Relaxed structures: amorphous SiO2/HfO2 with an oxide layer of 75% Sn and 25% Po

Each slab has the added oxide between SiO2 below and HfO2 above. Learned potentials melted, quenched and relaxed it. DFT then relaxed only its middle, for up to 12 steps.

A slab (Hf24O112Po2Si24Sn6), relaxed in r2SCAN:
168
Lattice="10.5 0 0 0 10.5 0 0 0 29" pbc="T T F"
O 3.696 0.195 5.039
O 1.957 2.213 5.076
O 0.95 10.071 5.125
O 6.264 9.827 5.239
O 7.103 7.134 5.412
O 8.821 9.131 5.422
Si 2.177 0.62 5.499
O 6.562 4.452 5.507
O 9.173 5.46 5.502
O 1.336 4.87 5.593
O 0.394 7.495 5.753
Si 5.102 0.3 5.895
Si 2.313 3.588 5.943
O 3.919 3.954 5.851
Si 7.601 5.665 5.949
Si 7.304 8.705 5.867
Si 10.387 9.056 5.91
O 5.554 1.892 6.015
Si 0.138 5.901 6.103
Si 5.445 3.518 6.309
O 2.238 0.575 7.107
O 4.855 10.169 7.379
O 2.057 3.175 7.49
O 6.982 8.707 7.48
O 10.259 9.547 7.452
O 7.612 5.646 7.571
O 0.058 5.784 7.718
O 5.776 3.847 7.899
Si 1.889 1.726 8.175
Si 5.565 8.991 8.245
O 4.657 7.613 8.284
O 0.335 1.472 8.571
Si 6.919 4.729 8.703
O 1.998 7.113 8.679
Si 10.296 10.442 8.781
Si 0.796 6.109 9.099
O 3.041 1.591 9.261
O 7.999 3.703 9.344
Si 3.458 7.319 9.36
O 8.922 10.49 9.605
O 0.949 9.747 9.703
O 5.823 9.497 9.769
O 1.445 4.861 9.946
O 6.326 5.604 9.921
O 3.752 5.917 10.139
O 10.156 6.784 10.068
O 3.287 8.671 10.274
Si 3.435 1.677 10.807
Si 8.379 3.542 10.906
Si 2.772 4.84 10.914
Si 2.029 9.541 10.866
Si 8.766 0.499 11.147
O 4.956 1.181 11.073
O 8.875 2.097 11.232
O 3.276 3.276 11.173
Si 5.789 10.259 11.208
O 9.579 4.541 11.323
Si 9.485 6.156 11.399
O 2.488 0.502 11.481
Si 6.597 5.587 11.537
O 7.298 0.116 11.622
O 7.935 6.545 11.685
O 7.114 4.031 11.837
O 1.463 8.569 12.017
O 9.959 10.483 12.074
O 2.519 5.491 12.368
O 5.388 5.87 12.508
O 5.251 9.425 12.475
O 10.388 6.509 12.688
Si 0.75 7.765 13.192
Sn 3.781 6.266 13.689
Sn 0.061 0.507 13.875
O 0.137 2.479 13.858
O 10.251 8.703 14.034
Si 5.59 9.094 14.07
O 1.912 7.34 14.286
O 7.136 8.678 14.312
Po 5.574 2.966 14.406
O 4.552 7.881 14.408
O 1.847 0.003 14.503
Po 9.809 4.188 14.493
O 7.11 1.843 14.759
O 5.184 10.334 15.042
O 3.642 4.915 15.074
O 9.165 0.208 15.189
O 6.176 4.64 15.456
Hf 8.737 8.503 15.49
O 8.665 6.458 15.559
Sn 1.863 8.905 15.642
O 0.785 4.682 15.684
O 4.539 2.409 16.039
O 8.655 3.457 15.993
Hf 8.032 1.192 16.561
O 0.2 8.88 16.658
O 3.461 8.99 16.702
Sn 7.711 5.158 16.824
Hf 4.321 4.433 16.882
O 7.789 9.604 16.928
Hf 4.723 0.287 16.971
Hf 0.954 5.19 17.619
O 4.403 6.169 17.757
O 1.749 7.006 17.789
O 3.15 0.945 17.911
O 6.302 1.365 17.865
O 9.286 1.63 17.946
O 6.883 6.612 17.929
O 2.604 4.021 17.975
O 6.114 4.064 17.964
O 9.44 5.069 17.957
O 5.378 9.241 18.274
O 9.23 7.653 18.412
Sn 3.789 7.915 18.442
Hf 7.342 8.578 18.684
Hf 0.533 8.487 18.764
O 2.521 9.123 19.351
Hf 6.037 2.703 19.526
O 0.475 10.398 19.499
Hf 2.468 0.627 19.727
O 0.812 4.898 19.654
Hf 5.928 5.801 19.684
Sn 9.299 0.917 19.782
Hf 9.212 5.972 19.812
O 8.123 9.891 19.797
O 4.546 4.319 19.995
O 7.562 4.653 19.989
Hf 2.489 3.955 20.085
O 4.151 1.9 20.227
O 1.251 2.263 20.199
O 4.52 7.245 20.202
O 7.75 2.069 20.312
O 7.568 7.211 20.308
O 0.382 7.311 20.316
O 2.491 0.679 21.927
O 5.996 0.679 21.927
O 9.494 0.679 21.928
O 2.499 5.93 21.927
O 6 5.929 21.924
O 9.496 5.928 21.926
O 2.5 3.207 22.128
O 6.002 3.208 22.125
O 9.499 3.207 22.126
O 2.499 8.458 22.122
O 5.997 8.457 22.119
O 9.499 8.457 22.122
Hf 0.748 2.095 22.413
Hf 4.251 2.097 22.412
Hf 7.749 2.095 22.414
Hf 0.749 7.346 22.409
Hf 4.248 7.346 22.407
Hf 7.748 7.345 22.407
Hf 2.5 4.681 23.514
Hf 6.002 4.684 23.512
Hf 9.499 4.681 23.514
Hf 2.497 9.932 23.512
Hf 5.997 9.93 23.511
Hf 9.497 9.931 23.512
O 0.746 0.727 23.886
O 4.245 0.728 23.884
O 7.747 0.728 23.888
O 0.748 3.535 23.941
O 4.252 3.537 23.938
O 7.75 3.538 23.938
O 0.75 5.976 23.882
O 4.251 5.977 23.881
O 7.748 5.98 23.885
O 0.748 8.786 23.934
O 4.248 8.785 23.935
O 7.746 8.787 23.931

A slab (Hf24O112Po2Si24Sn6), relaxed in r2SCAN:
168
Lattice="10.5 0 0 0 10.5 0 0 0 30" pbc="T T F"
O 8.274 3.358 5.491
O 6.327 1.685 5.572
O 5.627 4.313 5.806
O 10.084 5.055 5.9
O 4.597 10.316 5.932
O 1.891 0.118 6.031
Si 6.782 3.162 6.063
O 0.167 2.249 6.205
Si 9.652 3.538 6.347
O 9.786 10.264 6.332
O 1.067 7.062 6.353
O 9.02 7.674 6.372
O 7.184 9.766 6.434
Si 5.993 0.391 6.5
O 3.303 5.57 6.647
O 3.271 8.268 6.572
Si 0.534 0.724 6.734
Si 10.114 6.482 6.71
Si 3.222 9.884 6.652
Si 8.67 9.215 6.863
Si 4.653 4.762 7.072
Si 2.508 6.942 7.064
O 6.888 3.154 7.691
O 4.352 3.371 7.908
O 9.363 3.619 7.93
O 5.704 0.952 8.024
O 5.41 5.811 8.038
O 3.261 10.345 8.204
O 9.987 6.098 8.302
O 0.81 0.624 8.364
Si 5.638 2.513 8.497
O 8.748 9.251 8.484
O 2.224 7.022 8.657
Si 9.175 4.836 8.969
O 6.569 7.898 8.982
O 7.698 5.417 9.233
Si 6.348 6.304 9.238
Si 2.168 0.381 9.254
Si 7.648 8.972 9.639
Si 2.419 7.894 10.025
O 5.68 2.263 10.086
O 1.93 9.465 10.075
O 2.486 1.66 10.18
O 6.856 10.271 10.195
O 9.75 4.354 10.366
O 3.939 7.762 10.561
O 5.67 5.926 10.662
O 8.589 8.366 10.839
Si 5.96 0.893 10.981
O 1.495 7.256 11.235
O 4.536 0.132 11.362
Si 4.721 6.8 11.64
Si 2.023 2.161 11.665
O 0.439 2.418 11.655
Si 10.01 3.761 11.829
O 9.088 0.135 12.102
Si 9.051 9.059 12.231
O 6.568 1.429 12.338
O 2.719 3.417 12.386
O 8.708 3.309 12.642
O 0.356 4.9 12.606
O 3.687 6.005 12.574
O 5.729 7.645 12.601
Si 1.535 8.045 12.645
O 2.353 0.907 12.669
Si 3.632 10.373 12.67
O 2.846 8.962 12.768
O 0.057 8.71 12.896
Sn 8.297 1.497 13.284
Hf 2.112 5.046 13.37
O 8.13 8.382 13.353
Si 6.778 7.651 13.831
O 4.446 0.139 14.023
O 1.539 7.109 13.998
O 7.215 6.176 14.379
O 9.908 1.492 14.697
O 7.478 0.464 14.766
O 6.147 8.448 15.074
Po 1.671 1.689 15.182
O 1.555 4.249 15.178
Sn 0.11 8.045 15.244
O 9.766 6.233 15.346
O 1.166 10.152 15.552
Si 8.162 5.81 15.654
Po 5.509 10.228 15.687
O 8.505 4.215 15.865
O 9.081 9.018 15.889
Sn 9.078 0.445 16.235
O 3.229 1.115 16.418
Sn 10.426 4.332 16.38
O 4.091 8.902 16.49
O 0.548 2.383 16.849
O 7.637 6.554 16.949
O 1.167 7.881 16.905
O 7.693 1.481 17.096
Sn 2.402 9.612 17.074
O 10.334 5.27 18.116
O 9.901 0.183 18.233
O 2.288 0.481 18.63
O 5.653 0.619 18.691
O 2.521 5.906 18.727
O 5.869 8.413 18.731
O 2.349 3.039 18.84
O 5.715 3.137 18.763
O 5.735 5.898 18.774
Sn 7.458 7.119 18.82
O 9.344 7.948 18.838
O 2.519 8.453 18.826
Hf 7.372 1.912 18.935
O 9.31 2.845 18.899
Hf 0.757 7.026 18.877
Hf 0.592 1.807 19.003
Hf 4.046 1.847 19.102
Hf 4.157 7.046 19.209
O 7.843 5.572 20.051
Hf 9.4 9.583 20.125
O 7.738 0.326 20.155
Hf 9.462 4.381 20.231
Hf 5.877 9.757 20.235
Hf 2.36 4.504 20.267
Hf 5.881 4.5 20.258
Hf 2.309 9.779 20.371
O 0.541 0.388 20.507
O 0.59 5.653 20.461
O 4.02 0.428 20.552
O 0.679 8.338 20.624
O 0.645 3.094 20.711
O 4.123 3.116 20.722
O 7.544 3.164 20.727
O 4.113 5.638 20.658
O 4.165 8.384 20.75
O 7.582 8.368 20.684
O 2.372 4.259 22.381
O 5.873 4.263 22.383
O 9.364 4.264 22.383
O 2.372 9.508 22.376
O 5.873 9.512 22.378
O 9.363 9.512 22.378
O 2.375 1.733 22.572
O 5.877 1.735 22.578
O 9.374 1.736 22.576
O 2.374 6.982 22.574
O 5.874 6.984 22.578
O 9.373 6.985 22.576
Hf 0.625 2.848 22.864
Hf 4.125 2.848 22.863
Hf 7.624 2.853 22.866
Hf 0.625 8.096 22.86
Hf 4.126 8.097 22.861
Hf 7.624 8.102 22.864
Hf 2.375 0.261 23.959
Hf 5.875 0.262 23.963
Hf 9.373 0.263 23.962
Hf 2.375 5.511 23.964
Hf 5.875 5.512 23.968
Hf 9.373 5.513 23.967
O 0.623 4.218 24.335
O 4.125 4.217 24.337
O 7.622 4.219 24.345
O 0.622 9.467 24.329
O 4.124 9.466 24.332
O 7.623 9.468 24.339
O 0.626 1.408 24.388
O 4.124 1.407 24.389
O 7.626 1.41 24.39
O 0.625 6.659 24.389
O 4.124 6.659 24.391
O 7.626 6.661 24.392

A slab (Hf24O112Po2Si24Sn6), relaxed in r2SCAN:
168
Lattice="10.5 0 0 0 10.5 0 0 0 30" pbc="T T F"
O 10.432 10.447 5.333
O 2.629 0.649 5.434
O 0.204 5.222 5.431
O 7.85 9.579 5.456
O 0.784 2.546 5.611
O 2.8 4.302 5.551
O 8.093 5.905 5.622
O 5.471 4.987 5.662
O 6.049 7.687 5.815
O 9.876 7.841 5.784
O 5.212 10.276 5.83
Si 1.084 0.961 5.915
Si 1.238 4.073 6.012
Si 9.383 9.387 6.026
O 4.524 2.376 6.146
Si 6.55 6.152 6.129
Si 9.622 6.257 6.131
Si 4.257 4.004 6.246
Si 6.425 9.243 6.214
Si 4.026 0.804 6.302
O 1.032 0.646 7.502
O 1.184 4.244 7.624
O 9.28 9.691 7.631
O 6.723 6.075 7.723
O 3.598 0.367 7.836
O 4.113 4.438 7.803
O 9.85 6.064 7.75
O 6.734 9.429 7.816
Si 2.177 0.593 8.624
Si 0.467 5.274 8.644
Si 8.024 10.09 8.58
O 7.815 1.216 8.67
O 5.628 2.714 8.949
O 7.803 3.945 9.211
Si 4.719 4.041 9.238
Si 7.099 5.447 9.168
O 1.619 6.321 9.163
O 2.247 2.011 9.432
Si 7.155 2.442 9.488
O 1.699 10.105 9.793
O 10.315 4.581 9.906
O 5.652 5.205 9.858
O 7.864 6.58 10.017
O 7.937 9.275 9.972
O 3.686 3.836 10.43
O 3.292 8.064 10.438
Si 1.89 7.178 10.511
O 0.551 8.121 10.71
O 9.829 0.252 10.844
Si 2.628 2.705 10.845
Si 7.463 7.957 10.776
Si 0.61 9.735 10.949
O 7.379 1.765 10.974
O 5.854 7.946 11.059
Si 10.478 4.036 11.409
Si 4.431 8.54 11.506
Si 8.838 1.336 11.633
O 9.56 2.748 11.582
O 1.461 3.466 11.613
O 2.065 6.204 11.783
O 4.631 10.113 11.825
O 3.191 1.659 11.919
O 8.268 8.001 12.164
O 10.034 5.132 12.486
O 1.139 9.886 12.481
Si 4.066 0.731 12.87
O 3.801 7.986 12.959
O 8.679 0.82 13.144
O 7.211 3.79 13.334
O 3.682 4.129 13.344
Sn 3.223 6.028 13.367
Si 7.938 7.84 13.732
O 5.095 1.645 13.758
Sn 2.036 8.92 13.898
Sn 8.879 4.702 13.995
O 6.503 8.551 14.037
Sn 5.49 4.077 14.111
O 3.266 10.481 14.099
O 7.729 6.316 14.219
O 9.541 2.896 14.607
O 4.985 6.049 14.563
O 1.968 6.995 14.59
O 9.143 8.515 14.573
Si 8.81 1.447 14.652
O 7.409 1.232 15.39
O 9.972 5.439 15.52
O 9.89 0.558 15.551
Sn 5.611 7.814 15.618
Sn 5.43 1.157 15.729
O 1.274 9.197 15.743
O 5.551 3.279 15.915
Po 1.654 1.264 16.091
Hf 9.462 9.225 16.343
O 5.59 9.749 16.308
O 3.908 7.557 16.574
O 3.626 1.399 16.695
Hf 1.94 7.383 16.781
O 7.498 8.135 16.884
O 1.123 2.988 16.954
O 8.533 3.341 17.112
Hf 10.214 4.385 17.06
O 10.434 7.863 17.466
Hf 6.722 3.281 17.609
O 1.524 5.515 17.623
O 6.151 1.37 17.768
O 6.278 5.348 17.9
O 1.518 0.465 17.97
O 8.658 10.356 17.993
Hf 6.561 9.886 18.199
Hf 7.618 6.87 18.548
O 2.196 8.131 18.628
O 9.176 5.337 18.738
O 4.561 10.083 18.769
O 5.894 8.026 18.938
O 3.976 3.766 18.981
Po 3.15 1.036 19.158
Hf 2.264 4.785 19.372
Hf 0.244 7.985 19.515
O 8.772 8.079 19.541
O 6.763 3.489 19.68
Hf 5.307 4.999 19.717
Hf 3.944 8.347 19.726
O 3.729 6.265 19.795
Hf 9.101 0.439 19.88
O 9.169 2.399 19.85
O 1.555 3.099 20.158
O 1.033 6.261 20.239
O 0.25 9.842 20.228
Hf 8.595 4.189 20.297
O 7.204 10.357 20.266
O 7.095 6.053 20.417
O 2.814 9.96 20.419
O 4.987 8.28 21.598
O 10.142 4.581 21.74
O 5.08 4.898 21.8
O 10.3 1.105 21.905
O 10.376 8.01 21.92
O 2.351 8.182 21.942
O 5.163 1.217 21.999
O 2.429 4.72 22.001
O 2.368 1.064 22.087
Hf 1.528 2.928 22.229
Hf 1.322 6.383 22.247
Hf 6.355 9.877 22.235
O 7.623 4.421 22.291
Hf 1.24 9.879 22.311
Hf 6.564 6.247 22.418
O 7.599 8.273 22.462
O 7.674 0.789 22.887
Hf 6.476 2.726 23.377
Hf 3.838 8.155 23.356
Hf 9.202 4.606 23.475
Hf 3.958 4.856 23.51
Hf 9.26 7.948 23.512
Hf 3.89 0.969 23.608
Hf 9.435 1.269 23.608
O 3.115 2.933 23.679
O 0.199 2.932 23.754
O 0.008 6.359 23.817
O 2.695 6.473 23.845
O 5.187 6.685 23.792
O 5.133 9.692 23.804
O 8.068 6.299 23.935
O 2.584 9.816 23.918
O 10.107 9.843 23.96
O 8.286 2.879 24.317
O 5.646 4.212 24.296
O 5.416 1.659 24.616

A slab (Hf24O112Po2Si24Sn6), relaxed in r2SCAN:
168
Lattice="10.5 0 0 0 10.5 0 0 0 29" pbc="T T F"
O 8.019 7.15 5.027
O 6.321 9.27 5.132
O 5.318 6.712 5.279
O 4.869 4.063 5.42
O 8.17 0.663 5.482
Si 6.573 7.713 5.605
O 5.598 1.404 5.654
O 0.346 6.641 5.674
O 3.066 2.214 5.832
Si 6.651 0.181 5.919
O 2.818 5.676 5.925
Si 4.449 5.534 6.019
O 0.367 1.914 6.07
Si 9.285 6.987 6.065
Si 4.62 2.615 6.152
Si 9.27 1.555 6.347
O 8.524 3.012 6.251
O 1.88 10.378 6.397
Si 1.857 1.486 6.629
Si 1.638 6.504 6.676
O 9.398 8.479 6.718
O 8.886 5.684 6.948
O 2.342 7.92 6.996
O 6.735 7.722 7.225
Si 8.494 4.187 7.364
O 6.513 10.289 7.517
O 4.791 5.529 7.615
Si 1.972 9.331 7.631
O 9.37 0.597 7.67
O 4.869 2.918 7.753
Si 9.541 9.507 7.974
O 7.057 4.287 8.064
O 1.124 5.967 8.142
O 2.27 1.735 8.217
Si 6.81 8.898 8.335
O 9.59 3.572 8.392
Si 5.484 4.293 8.409
O 0.569 9.319 8.467
O 3.149 9.835 8.623
O 8.326 9.135 8.936
Si 2.697 0.776 9.428
O 3.052 4.695 9.497
Si 1.528 5.288 9.599
O 6.159 8.378 9.732
Si 9.847 3.554 10.004
O 0.928 3.832 10.02
O 5.33 3.99 9.987
O 3.74 1.816 10.138
Si 3.805 3.466 10.282
O 1.466 0.489 10.457
O 9.704 2.046 10.622
O 1.044 6.313 10.758
O 9.088 4.654 10.866
O 8.512 7.363 10.921
Si 7.021 7.893 11.073
Si 0.187 0.948 11.346
O 9.559 10.281 11.661
O 3.48 3.682 11.832
O 6.134 6.698 11.752
Sn 9.86 6.277 11.857
O 6.98 9.152 12.124
Po 7.768 0.481 12.407
O 3.61 6.928 12.618
O 0.738 1.448 12.778
Si 5.124 6.363 12.931
Si 4.348 3.464 13.146
O 5.373 2.192 13.244
O 10.48 7.777 13.181
O 4.006 10.183 13.275
O 5.191 4.82 13.38
O 9.493 5.336 13.575
Sn 3.539 8.388 13.918
O 8.825 1.021 14.116
O 3.197 3.01 14.202
O 5.415 7.312 14.265
O 6.646 10.474 14.339
Po 4.866 0.839 14.725
Hf 0.336 1.21 14.685
Si 0.199 8.137 14.712
O 0.623 3.371 15.049
O 1.856 8.347 14.992
O 10.131 9.612 15.23
O 2.1 0.584 15.342
Si 2.211 3.695 15.277
Hf 9.57 4.883 15.419
O 2.531 5.259 15.425
O 7.884 3.866 15.566
O 10.231 6.974 15.811
O 4.272 8.955 15.793
Sn 8.205 0.179 15.991
O 5.162 4.327 16.215
O 7.138 6.145 16.225
Sn 5.967 7.727 16.187
O 9.787 1.507 16.484
Si 6.731 4.581 16.461
O 7.394 8.964 16.56
O 6.763 1.397 16.693
O 2.711 3.06 16.69
Hf 2.468 9.715 16.702
Hf 3.56 5.117 17.184
O 9.532 5.152 17.537
O 4.744 6.797 17.635
O 3.962 0.166 17.697
O 1.361 8.486 17.833
O 1.684 5.818 17.966
Sn 10.466 6.986 17.979
O 1.49 0.534 18.09
O 6.938 4.153 18.054
O 8.597 0.19 18.259
Hf 10.212 1.698 18.531
Hf 3.088 2.048 18.476
Hf 7.015 2.039 18.529
O 8.559 7.278 18.705
O 5.088 1.941 18.949
O 3.508 4.034 18.889
O 1.211 2.947 19.123
O 8.776 2.958 19.211
Hf 8.378 5.149 19.313
O 6.245 8.715 19.409
Hf 4.917 10.35 19.584
Sn 1.707 4.81 19.713
Hf 4.929 7.144 19.673
O 3.559 8.763 19.669
Hf 8.355 9.24 19.652
Hf 1.482 9.636 19.716
O 10.305 8.576 19.82
O 10.348 5.678 20.039
O 6.861 0.595 20.103
O 6.662 6.036 20.121
O 10.416 0.589 20.167
O 3.096 0.772 20.169
O 3.225 6.153 20.216
O 1.508 4.659 21.79
O 5.004 4.661 21.792
O 8.513 4.663 21.792
O 1.504 9.91 21.785
O 5.013 9.911 21.786
O 8.508 9.913 21.785
O 1.512 1.938 21.973
O 5.007 1.939 21.978
O 8.509 1.938 21.978
O 1.509 7.185 21.983
O 5.008 7.187 21.98
O 8.507 7.187 21.981
Hf 3.258 0.821 22.264
Hf 6.758 0.822 22.266
Hf 10.26 0.819 22.265
Hf 3.258 6.068 22.275
Hf 6.757 6.071 22.272
Hf 10.258 6.069 22.275
Hf 1.511 3.403 23.371
Hf 5.007 3.404 23.373
Hf 8.511 3.404 23.371
Hf 1.508 8.654 23.369
Hf 5.009 8.655 23.369
Hf 8.508 8.658 23.37
O 3.254 4.694 23.748
O 6.759 4.697 23.743
O 10.263 4.697 23.749
O 3.256 9.945 23.732
O 10.257 9.948 23.74
O 6.76 9.95 23.741
O 3.258 2.251 23.798
O 6.758 2.257 23.794
O 10.262 2.254 23.791
O 3.261 7.505 23.801
O 6.757 7.508 23.798
O 10.256 7.507 23.798

A slab (Hf24O112Po2Si24Sn6), relaxed in r2SCAN:
168
Lattice="10.5 0 0 0 10.5 0 0 0 30" pbc="T T F"
O 5.676 0.878 5.37
O 5.989 3.707 5.502
O 4.788 8.552 5.586
O 7.83 5.786 5.778
O 5.156 6.067 6.133
O -0.001 6.681 6.225
Si 5.198 10.013 6.189
Si 5.959 2.256 6.252
Si 6.423 5.077 6.278
O 2.629 6.923 6.265
Si 4.192 7.309 6.492
O 2.158 2.069 6.647
O 1.403 4.589 6.642
Si 8.938 6.659 6.632
O 8.448 8.192 6.626
O 8.978 0.225 6.86
O 7.445 2.252 6.876
O 3.774 10.405 6.858
Si 1.363 6.176 6.965
O 10.113 2.678 7.168
O 6.44 9.789 7.21
Si 1.163 3.161 7.328
Si 3.377 1.341 7.442
O 4.737 2.256 7.352
Si 8.029 9.513 7.418
Si 8.837 1.728 7.473
O 6.666 4.734 7.872
O 8.926 6.031 8.143
O 4.245 7.67 8.09
O 1.363 6.406 8.593
O 6.693 7.176 8.713
Si 7.486 5.762 8.826
O 2.813 1.052 8.94
O 1.645 3.34 8.884
O 8.263 9.516 9.029
O 8.643 1.626 9.08
Si 5.213 7.354 9.33
O 0.358 0.715 9.422
Si 9.283 0.224 9.693
Si 1.569 1.807 9.659
O 4.782 5.999 10.085
Si 1.001 6.59 10.15
O 7.736 5.31 10.342
O 5.155 8.655 10.292
O 0.459 8.098 10.446
O 10.361 5.585 10.725
O 2.362 6.399 11.027
O 3.467 3.95 11.132
O 1.659 2.104 11.241
Si 3.722 5.533 11.209
O 9.396 10.076 11.187
Si 8.884 5.772 11.409
O 6.72 0.034 11.532
Si 9.891 8.574 11.579
Si 5.502 9.464 11.621
O 8.717 7.418 11.659
Si 2.55 3.095 12.177
O 4.175 10.25 12.17
O 8.049 2.088 12.623
O 8.692 4.935 12.736
O 4.357 5.82 12.681
O 5.888 8.388 12.789
Si 7.225 0.748 12.931
O 0.08 8.643 13.028
O 3.495 2.176 13.101
O 1.719 4.099 13.109
Si 4.266 0.815 13.413
O 5.828 1.088 13.712
O 8.08 10.166 13.827
Sn 8.374 3.446 13.996
Po 3.877 7.186 14.069
Sn 7.279 8.303 14.213
Si 0.216 8.14 14.563
O 3.609 0.174 14.735
O 8.837 7.295 14.687
O 0.51 6.554 14.837
O 1.833 8.761 14.804
Sn 1.232 4.701 14.922
O 10.105 3.552 14.973
O 5.713 7.093 14.989
O 3.044 5.826 15.268
O 7.59 4.475 15.469
O 8.02 1.92 15.556
Si 2.746 9.728 15.721
O 10.066 9.034 15.788
O 6.988 9.275 16.019
Hf 8.774 0.099 16.128
O 4.901 3.406 16.117
O 3.848 8.753 16.519
O 10.253 1.429 16.593
O 1.96 4.043 16.666
Sn 6.15 4.834 16.776
O 2.159 0.079 16.945
Hf 9.464 6.894 16.866
Hf 8.983 3.226 16.952
Sn 5.86 7.918 17.003
O 7.375 6.612 17.127
O 9.724 5.029 17.167
Po 3.512 2.467 17.293
O 4.755 6.222 17.258
O 1.083 6.998 17.383
Hf 2.754 5.832 17.68
O 8.983 10.219 18.071
O 6.916 3.743 18.223
Hf 0.454 0.835 18.41
O 4.436 0.576 18.514
O 3.784 4.044 18.567
Hf 3.348 9.417 18.554
O 9.498 2.534 18.729
O 9.483 7.747 18.733
O 5.56 8.765 18.749
O 1.875 2.189 18.945
O 3.076 7.425 19.004
O 1.409 9.5 19.02
O 1.558 5.466 19.422
Hf 0.913 7.524 19.457
O 5.799 5.944 19.868
Hf 8.931 9.455 20.047
Hf 5.68 3.952 20.084
O 10.168 0.579 20.267
O 7.592 0.683 20.255
O 5.161 2.057 20.309
Hf 2.011 3.76 20.285
Hf 5.649 0.285 20.385
Sn 5.468 7.66 20.528
Hf 8.993 2.252 20.641
O 4.13 9.165 20.77
O 7.131 8.744 20.924
O 0.194 3.373 21.021
O 7.406 3.495 20.975
O 10.49 8.482 20.955
O 3.796 3.988 21.059
O 2.011 5.099 22.632
O 5.509 5.102 22.632
O 9.002 5.103 22.633
O 2.01 10.349 22.633
O 5.51 10.353 22.633
O 9.003 10.354 22.634
O 2.015 2.573 22.824
O 5.515 2.576 22.829
O 9.014 2.578 22.83
O 2.015 7.824 22.825
O 5.516 7.826 22.83
O 9.013 7.828 22.83
Hf 0.265 3.69 23.116
Hf 3.764 3.691 23.116
Hf 7.263 3.693 23.119
Hf 0.265 8.94 23.117
Hf 3.766 8.94 23.118
Hf 7.263 8.943 23.121
Hf 2.015 1.104 24.216
Hf 5.514 1.105 24.219
Hf 9.014 1.107 24.219
Hf 2.015 6.353 24.215
Hf 5.515 6.353 24.218
Hf 9.014 6.356 24.218
O 0.267 2.252 24.643
O 3.763 2.252 24.643
O 7.266 2.255 24.645
O 0.261 5.061 24.584
O 3.764 5.06 24.588
O 7.259 5.063 24.591
O 0.267 7.501 24.642
O 3.764 7.502 24.644
O 7.266 7.505 24.645
O 0.261 10.311 24.586
O 3.765 10.31 24.589
O 7.26 10.314 24.593
